Relaxed structures from a DFT study of NH3 adsorbed on α-cristobalite SiO2(101) with 4.9 NH2 per nm²

They can include metastable forms and reference structures, such as a clean host or a free molecule. Learned potentials proposed many of the starting structures, and made any amorphous part.

A slab (H27N9O56Si32), relaxed in r2SCAN+rVV10 with the first 40 atoms held:
124
Lattice="12.8567 0 0 -2.0524 12.6918 0 0 0 26" pbc="T T F"
H 7.08 2.814 5
H 3.353 5.987 5
H -0.375 9.16 5
H 8.755 12.333 5
H 1.73 0.184 5.474
H 10.859 3.357 5.474
H 7.132 6.53 5.474
H 3.405 9.703 5.474
O 5.86 1.102 6.332
O 2.133 4.275 6.332
O 11.262 7.448 6.332
O 7.535 10.621 6.332
Si 6.589 2.542 6.355
Si 2.862 5.715 6.355
Si -0.866 8.888 6.355
Si 8.264 12.061 6.355
Si 2.254 0.294 6.843
O 9.267 0.518 6.773
Si 11.383 3.467 6.843
O 5.539 3.691 6.773
Si 7.656 6.64 6.843
O 1.812 6.864 6.773
Si 3.929 9.813 6.843
O 10.941 10.037 6.773
O 0 2.816 6.898
O 9.129 5.989 6.898
O 5.402 9.162 6.898
O 1.675 12.335 6.898
Si 5.232 0.017 7.345
O 2.383 1.84 7.29
Si 1.505 3.19 7.345
O 11.512 5.013 7.29
Si 10.634 6.363 7.345
O 7.785 8.186 7.29
Si 6.907 9.536 7.345
O 4.058 11.358 7.29
O 7.806 2.577 7.414
O 4.078 5.75 7.414
O 0.351 8.923 7.414
O 9.48 12.096 7.414
Si 9.103 1.719 7.851
O 10.408 2.672 7.866
Si 5.375 4.892 7.853
O 6.68 5.845 7.865
Si 1.649 8.065 7.851
O 2.954 9.019 7.865
Si 10.778 11.238 7.851
O -0.773 12.191 7.865
O 5.266 0.658 8.822
O 1.539 3.835 8.82
O 10.673 6.997 8.825
O 6.939 10.173 8.825
O 8.898 1.152 9.353
O 5.169 4.329 9.354
O 1.446 7.502 9.352
O 10.576 10.673 9.353
Si 4.666 0.433 10.296
O 0.165 2.181 10.318
Si 0.935 3.603 10.293
O 9.276 5.359 10.331
Si 10.066 6.771 10.296
O 5.562 8.522 10.331
Si 6.337 9.941 10.298
O 1.842 11.704 10.336
O 3.641 1.631 10.638
O -0.087 4.804 10.639
O 9.053 7.984 10.626
O 5.312 11.14 10.646
Si 9.471 1.33 10.855
Si 5.731 4.498 10.862
Si 2.009 7.676 10.86
Si -1.714 10.857 10.857
O 10.943 0.69 10.983
O 7.205 3.855 10.982
O 3.482 7.032 10.987
O -0.242 10.212 10.988
O 9.567 2.882 11.295
O 5.843 6.051 11.304
O 2.12 9.229 11.298
O -1.612 12.407 11.298
O 5.876 0.466 11.369
Si 12.464 1.107 11.397
O 2.134 3.629 11.376
Si 8.724 4.262 11.387
O 11.258 6.793 11.386
Si 5.003 7.433 11.391
O 7.535 9.967 11.384
Si 1.28 10.611 11.391
Si 3.433 2.753 11.796
Si -0.288 5.928 11.797
Si 8.843 9.098 11.787
Si 5.115 12.275 11.791
O 8.489 0.527 11.876
O 4.74 3.711 11.876
O 1.015 6.891 11.87
O 10.145 10.069 11.872
N 8.94 4.917 12.948
N -0.186 1.756 12.955
N 5.22 8.095 12.951
N 1.501 11.266 12.954
H -0.342 2.754 13.069
H 8.735 5.904 13.076
H 5.038 9.087 13.075
H 1.308 12.258 13.079
N 3.17 2.001 13.303
N -0.535 5.195 13.313
N 8.59 8.356 13.299
N 4.857 11.538 13.309
H 8.002 12.402 13.447
H 2.192 1.88 13.55
H 3.876 11.41 13.539
H 9.313 11.464 13.536
H 11.354 5.074 13.589
H 7.623 8.279 13.594
H 12.188 1.234 13.684
H 8.597 4.387 13.737
H 4.855 7.579 13.739
H 1.135 10.747 13.739
N 8.793 12.174 14.043
H 3.715 2.299 14.097
H 0.054 5.442 14.091
H 9.211 8.543 14.069
H 5.366 11.888 14.106
H 8.418 11.717 14.866

A slab (H27N9O56Si32), relaxed in r2SCAN+rVV10 with the first 40 atoms held:
124
Lattice="12.8567 0 0 -2.0524 12.6918 0 0 0 26" pbc="T T F"
H 7.08 2.814 5
H 3.353 5.987 5
H -0.375 9.16 5
H 8.755 12.333 5
H 1.73 0.184 5.474
H 10.859 3.357 5.474
H 7.132 6.53 5.474
H 3.405 9.703 5.474
O 5.86 1.102 6.332
O 2.133 4.275 6.332
O 11.262 7.448 6.332
O 7.535 10.621 6.332
Si 6.589 2.542 6.355
Si 2.862 5.715 6.355
Si -0.866 8.888 6.355
Si 8.264 12.061 6.355
Si 2.254 0.294 6.843
O 9.267 0.518 6.773
Si 11.383 3.467 6.843
O 5.539 3.691 6.773
Si 7.656 6.64 6.843
O 1.812 6.864 6.773
Si 3.929 9.813 6.843
O 10.941 10.037 6.773
O 0 2.816 6.898
O 9.129 5.989 6.898
O 5.402 9.162 6.898
O 1.675 12.335 6.898
Si 5.232 0.017 7.345
O 2.383 1.84 7.29
Si 1.505 3.19 7.345
O 11.512 5.013 7.29
Si 10.634 6.363 7.345
O 7.785 8.186 7.29
Si 6.907 9.536 7.345
O 4.058 11.358 7.29
O 7.806 2.577 7.414
O 4.078 5.75 7.414
O 0.351 8.923 7.414
O 9.48 12.096 7.414
Si 5.376 4.893 7.848
Si 1.649 8.065 7.849
Si 10.777 11.239 7.85
Si 9.104 1.719 7.853
O 10.409 2.672 7.865
O 6.68 5.846 7.865
O 2.953 9.02 7.865
O -0.773 12.19 7.866
O 5.252 0.649 8.831
O 1.549 3.821 8.825
O 10.676 6.994 8.828
O 6.942 10.168 8.826
O 5.169 4.322 9.344
O 1.452 7.491 9.345
O 10.559 10.677 9.348
O 8.905 1.153 9.354
Si 4.665 0.417 10.312
O 0.18 2.175 10.34
Si 0.94 3.603 10.297
O 9.296 5.342 10.326
Si 10.076 6.759 10.303
O 5.55 8.523 10.329
Si 6.34 9.934 10.3
O 1.831 11.691 10.345
O -0.081 4.806 10.619
O 9.053 7.963 10.64
O 5.322 11.138 10.643
O 3.646 1.609 10.694
Si 5.752 4.493 10.843
Si -1.722 10.837 10.85
Si 9.475 1.323 10.859
Si 2.013 7.651 10.852
O -0.248 10.184 10.941
O 10.951 0.681 10.977
O 7.221 3.841 10.951
O 3.488 7.008 10.988
O 9.58 2.873 11.307
O 5.865 6.047 11.28
O 2.125 9.206 11.292
O -1.597 12.387 11.303
O 5.868 0.436 11.392
Si 12.471 1.081 11.391
O 2.14 3.644 11.383
Si 8.733 4.253 11.384
O 11.262 6.778 11.4
Si 5.011 7.419 11.383
O 7.536 9.948 11.385
Si 1.266 10.575 11.369
Si 3.44 2.779 11.808
Si -0.291 5.901 11.81
Si 8.847 9.085 11.796
Si 5.127 12.263 11.798
O 8.486 0.527 11.87
O 4.761 3.714 11.858
O 1.025 6.862 11.861
O 10.151 10.05 11.868
N 8.911 4.917 12.942
N 5.225 8.064 12.95
N -0.174 1.733 12.955
N 1.441 11.203 12.956
H -0.363 2.727 13.074
H 8.732 5.909 13.066
H 5.019 9.049 13.091
H 1.051 12.128 13.097
N -0.515 5.158 13.31
N 8.596 8.35 13.312
N 4.873 11.527 13.316
N 3.128 2.225 13.386
H 2.188 1.893 13.568
H 2.447 5.844 13.581
H 7.627 8.264 13.598
H 3.904 11.437 13.599
H 12.301 1.22 13.737
H 8.56 4.397 13.733
H 11.403 5.107 13.678
H 4.9 7.521 13.737
H 1.14 10.601 13.711
H 3.831 1.737 13.918
H 0.221 5.198 14.009
H 9.2 8.58 14.084
H 5.468 11.771 14.09
H 2.714 4.369 14.222
N 2.331 5.29 14.424
H 2.91 5.708 15.142

A slab (H27N9O56Si32), relaxed in r2SCAN+rVV10 with the first 40 atoms held:
124
Lattice="12.8567 0 0 -2.0524 12.6918 0 0 0 26" pbc="T T F"
H 7.08 2.814 5
H 3.353 5.987 5
H -0.375 9.16 5
H 8.755 12.333 5
H 1.73 0.184 5.474
H 10.859 3.357 5.474
H 7.132 6.53 5.474
H 3.405 9.703 5.474
O 5.86 1.102 6.332
O 2.133 4.275 6.332
O 11.262 7.448 6.332
O 7.535 10.621 6.332
Si 6.589 2.542 6.355
Si 2.862 5.715 6.355
Si -0.866 8.888 6.355
Si 8.264 12.061 6.355
Si 2.254 0.294 6.843
O 9.267 0.518 6.773
Si 11.383 3.467 6.843
O 5.539 3.691 6.773
Si 7.656 6.64 6.843
O 1.812 6.864 6.773
Si 3.929 9.813 6.843
O 10.941 10.037 6.773
O 0 2.816 6.898
O 9.129 5.989 6.898
O 5.402 9.162 6.898
O 1.675 12.335 6.898
Si 5.232 0.017 7.345
O 2.383 1.84 7.29
Si 1.505 3.19 7.345
O 11.512 5.013 7.29
Si 10.634 6.363 7.345
O 7.785 8.186 7.29
Si 6.907 9.536 7.345
O 4.058 11.358 7.29
O 7.806 2.577 7.414
O 4.078 5.75 7.414
O 0.351 8.923 7.414
O 9.48 12.096 7.414
Si 9.104 1.72 7.848
O 10.409 2.673 7.865
Si 5.376 4.893 7.851
O 6.681 5.845 7.865
Si 1.648 8.065 7.852
O 2.954 9.018 7.865
Si 10.777 11.238 7.851
O -0.774 12.191 7.865
O 5.269 0.644 8.83
O 1.535 3.822 8.827
O 10.67 6.999 8.824
O 6.949 10.169 8.825
O 8.901 1.154 9.347
O 5.169 4.331 9.352
O 1.442 7.502 9.353
O 10.566 10.675 9.352
Si 4.656 0.417 10.301
O 0.139 2.179 10.33
Si 0.927 3.593 10.298
O 9.281 5.354 10.327
Si 10.063 6.769 10.295
O 5.559 8.534 10.333
Si 6.336 9.952 10.295
O 1.812 11.698 10.326
O 3.643 1.629 10.634
O -0.092 4.798 10.637
O 9.042 7.974 10.633
O 5.328 11.164 10.624
Si 9.454 1.33 10.855
Si 5.73 4.505 10.86
Si 2.004 7.675 10.86
Si -1.725 10.845 10.858
O 10.924 0.679 10.999
O 7.203 3.859 10.983
O 3.48 7.036 10.981
O -0.256 10.195 10.978
O 9.568 2.882 11.295
O 5.841 6.058 11.3
O 2.107 9.227 11.304
O -1.619 12.397 11.302
O 5.837 0.426 11.405
Si 12.448 1.087 11.392
O 2.122 3.61 11.385
Si 8.723 4.263 11.385
O 11.257 6.792 11.384
Si 4.999 7.441 11.39
O 7.535 9.975 11.387
Si 1.262 10.607 11.39
Si 3.435 2.75 11.793
Si -0.292 5.923 11.793
Si 8.837 9.092 11.791
Si 5.102 12.262 11.806
O 8.455 0.548 11.86
O 4.735 3.717 11.869
O 1.014 6.882 11.87
O 10.137 10.06 11.873
N 8.937 4.921 12.948
N 5.212 8.102 12.949
N 1.458 11.271 12.947
N -0.188 1.745 12.952
H -0.376 2.736 13.085
H 8.741 5.912 13.068
H 5.004 9.091 13.069
H 1.282 12.264 13.072
N 3.186 2.006 13.306
N -0.546 5.178 13.307
N 8.577 8.358 13.306
N 4.891 11.519 13.312
H 8 11.568 13.27
H 2.216 1.924 13.588
H 11.336 5.085 13.574
H 7.606 8.294 13.592
H 12.334 1.215 13.744
H 8.562 4.403 13.73
H 4.861 7.579 13.738
H 1.116 10.751 13.741
H 3.958 11.475 13.694
H 5.633 11.563 14
H 9.893 0.245 14.112
H 3.782 2.253 14.08
H 0.026 5.458 14.088
H 9.179 8.589 14.079
N 7.855 11.927 14.209
H 8.677 11.682 14.748

A slab (H27N9O56Si32), relaxed in r2SCAN+rVV10 with the first 40 atoms held:
124
Lattice="12.8567 0 0 -2.0524 12.6918 0 0 0 26" pbc="T T F"
H 7.08 2.814 5
H 3.353 5.987 5
H -0.375 9.16 5
H 8.755 12.333 5
H 1.73 0.184 5.474
H 10.859 3.357 5.474
H 7.132 6.53 5.474
H 3.405 9.703 5.474
O 5.86 1.102 6.332
O 2.133 4.275 6.332
O 11.262 7.448 6.332
O 7.535 10.621 6.332
Si 6.589 2.542 6.355
Si 2.862 5.715 6.355
Si -0.866 8.888 6.355
Si 8.264 12.061 6.355
Si 2.254 0.294 6.843
O 9.267 0.518 6.773
Si 11.383 3.467 6.843
O 5.539 3.691 6.773
Si 7.656 6.64 6.843
O 1.812 6.864 6.773
Si 3.929 9.813 6.843
O 10.941 10.037 6.773
O 0 2.816 6.898
O 9.129 5.989 6.898
O 5.402 9.162 6.898
O 1.675 12.335 6.898
Si 5.232 0.017 7.345
O 2.383 1.84 7.29
Si 1.505 3.19 7.345
O 11.512 5.013 7.29
Si 10.634 6.363 7.345
O 7.785 8.186 7.29
Si 6.907 9.536 7.345
O 4.058 11.358 7.29
O 7.806 2.577 7.414
O 4.078 5.75 7.414
O 0.351 8.923 7.414
O 9.48 12.096 7.414
Si 9.103 1.719 7.85
Si 10.779 11.238 7.848
O 10.407 2.674 7.866
Si 5.374 4.892 7.851
O 6.681 5.844 7.866
Si 1.649 8.065 7.851
O 2.954 9.018 7.865
O -0.774 12.192 7.864
O 5.274 0.657 8.823
O 1.54 3.83 8.822
O 10.654 6.996 8.831
O 6.949 10.167 8.826
O 8.901 1.147 9.349
O 5.157 4.328 9.35
O 10.58 10.658 9.341
O 1.452 7.499 9.352
Si 4.679 0.42 10.299
O 0.167 2.18 10.331
Si 0.945 3.595 10.299
O 9.289 5.345 10.343
Si 10.07 6.763 10.313
O 5.594 8.509 10.343
Si 6.351 9.938 10.301
O 1.864 11.687 10.328
O 3.65 1.612 10.645
O -0.073 4.799 10.646
O 5.319 11.132 10.634
O 9.052 7.955 10.698
Si 9.486 1.308 10.848
Si -1.692 10.844 10.838
O 7.21 3.832 10.937
Si 5.736 4.482 10.852
Si 2.026 7.667 10.856
O 10.958 0.668 10.964
O 3.501 7.022 10.97
O -0.221 10.192 10.955
O 9.581 2.86 11.298
O 5.86 6.031 11.309
O 2.141 9.218 11.301
O -1.575 12.398 11.255
O 5.885 0.45 11.377
Si 12.48 1.078 11.389
O 2.15 3.619 11.375
Si 8.723 4.229 11.369
O 11.273 6.783 11.391
Si 5.02 7.416 11.391
O 7.549 9.987 11.387
Si 1.293 10.598 11.382
Si 3.444 2.739 11.799
Si -0.27 5.923 11.802
Si 8.854 9.126 11.812
Si 5.126 12.258 11.79
O 8.505 0.504 11.867
O 4.757 3.692 11.874
O 1.037 6.88 11.87
O 10.174 10.064 11.852
N 1.491 11.258 12.944
N -0.178 1.689 12.964
N 8.893 4.862 12.953
N 5.223 8.068 12.957
H -0.372 2.675 13.108
H 8.504 5.788 13.091
H 5.036 9.061 13.076
H 1.292 12.249 13.063
N 3.179 1.996 13.309
N -0.521 5.202 13.322
N 4.87 11.52 13.303
N 8.562 8.579 13.393
H 8.087 12.314 13.351
H 2.202 1.866 13.556
H 11.373 5.089 13.615
H 7.619 8.274 13.604
H 3.902 11.438 13.592
H 12.222 1.121 13.677
H 8.601 4.264 13.713
H 4.834 7.555 13.735
H 1.11 10.742 13.724
H 9.265 8.082 13.915
H 3.728 2.283 14.103
H 0.092 5.409 14.093
H 8.958 11.155 14.072
H 5.482 11.726 14.076
N 8.707 12.137 14.137
H 8.144 12.232 14.975
